Relaxed surfaces of ErIr2W7 (P4/mmm)

Miller indices refer to the conventional cell with roughly a = 3.2 Å, c = 16.2 Å. A slab's termination, or an adsorbate's site, needn't be the most stable one. Unless it was free, the lattice is the bulk crystal's, which may come from another functional.

A (001) slab (2 Er, 4 Ir and 14 W atoms), relaxed in r2SCAN:
20
Lattice="4.4386 0 0 0 4.4386 0 0 0 32.1168" pbc="T T F"
Er 0 0 8.018
Ir 2.219 0 9.764
Ir 0 2.219 9.764
W 2.219 2.219 11.244
W 0 0 11.335
W 2.219 0 12.882
W 0 2.219 12.882
W 0 0 14.476
W 2.219 2.219 14.456
W 2.219 0 16.058
W 0 2.219 16.058
W 2.219 2.219 17.641
W 0 0 17.661
W 2.219 0 19.235
W 0 2.219 19.235
W 2.219 2.219 20.782
W 0 0 20.873
Ir 2.219 0 22.352
Ir 0 2.219 22.352
Er 2.219 2.219 24.099

A (001) slab with ErW7 beyond the crystal's formula (4 Er, 6 Ir and 28 W atoms), relaxed in r2SCAN:
38
Lattice="4.4386 0 0 0 4.4386 0 0 0 44.6676" pbc="T T F"
Er 2.219 0 6.956
Ir 0 2.219 7.854
W 0 0 9.123
W 2.219 2.219 9.123
W 2.219 0 10.634
W 0 2.219 10.761
W 0 0 12.322
W 2.219 2.219 12.322
W 2.219 0 13.879
W 0 2.219 13.919
W 0 0 15.507
W 2.219 2.219 15.507
W 2.219 0 17.073
W 0 2.219 17.092
W 0 0 18.678
W 2.219 2.219 18.678
Ir 2.219 0 20.185
Ir 0 2.219 20.195
Er 0 0 22.334
Er 2.219 2.219 22.334
Ir 2.219 0 24.483
Ir 0 2.219 24.473
W 0 0 25.99
W 2.219 2.219 25.99
W 2.219 0 27.595
W 0 2.219 27.575
W 0 0 29.161
W 2.219 2.219 29.161
W 0 2.219 30.749
W 2.219 0 30.788
W 0 0 32.345
W 2.219 2.219 32.345
W 0 2.219 33.907
W 2.219 0 34.034
W 0 0 35.544
W 2.219 2.219 35.544
Ir 0 2.219 36.814
Er 2.219 0 37.711
